Relaxed point defects in CdInPS (R3m)

Each is one defect in a periodic cell, named by the atoms that it adds and removes. Nearby atoms may have rearranged, and its site needn't be the most stable one. Unless it was free, the lattice is the bulk crystal's, which may come from another functional.

One S vacancy (Cd16In16P16S15), relaxed in r2SCAN+rVV10:
63
Lattice="8.2937 -4.7884 -6.7927 0 9.5767 -6.7927 16.5874 9.5767 -6.7927" pbc="T T T"
S 22.798 13.186 -19.425
In 20.703 9.572 -16.942
In 18.638 13.193 -16.915
P 22.793 8.39 -16.131
P 20.718 11.975 -16.134
P 18.668 15.585 -16.105
Cd 14.548 8.42 -13.678
Cd 18.628 8.42 -13.678
Cd 12.479 4.775 -13.568
Cd 16.588 4.806 -13.585
Cd 20.696 4.775 -13.568
Cd 10.406 8.34 -13.591
Cd 22.77 8.34 -13.591
Cd 16.588 11.94 -13.644
S 14.551 3.543 -12.653
S 18.624 3.543 -12.653
S 16.588 7.208 -12.665
S 10.391 10.767 -12.651
S 14.5 10.792 -12.665
S 18.675 10.792 -12.665
S 16.588 14.363 -12.692
S 10.378 3.609 -12.632
S 8.294 7.189 -12.64
S 12.482 7.185 -12.624
S 20.694 7.185 -12.624
In 8.294 -0.017 -10.164
In 12.472 -0.004 -10.15
In 6.194 3.627 -10.097
In 10.395 3.627 -10.097
In 14.537 3.616 -10.123
In 4.19 7.187 -10.055
In 8.294 7.173 -10.102
In 12.399 7.187 -10.055
In 16.588 7.2 -10.126
In 6.238 10.825 -10.103
In 10.35 10.825 -10.103
In 14.505 10.776 -10.131
P 8.294 2.406 -9.378
P 16.588 2.351 -9.385
P 10.252 13.258 -9.446
P 10.383 -1.187 -9.339
P 12.457 2.398 -9.341
P 14.508 6.009 -9.312
P 4.168 9.605 -9.312
P 8.294 9.583 -9.328
P 12.42 9.605 -9.312
P 16.588 9.595 -9.325
P 6.266 5.979 -9.173
P 10.322 5.979 -9.173
Cd 8.294 2.084 -6.911
Cd 4.142 2.45 -6.816
Cd 12.446 2.45 -6.816
Cd 2.136 5.991 -6.775
Cd 14.453 5.991 -6.775
Cd 0 9.576 -6.791
Cd 6.65 5.838 -6.585
Cd 9.938 5.838 -6.585
S 6.197 1.19 -5.859
S 4.288 4.839 -5.887
S 12.301 4.839 -5.887
In 8.294 4.906 -3.879
In 2.083 1.199 -3.338
P 6.337 3.681 -2.654
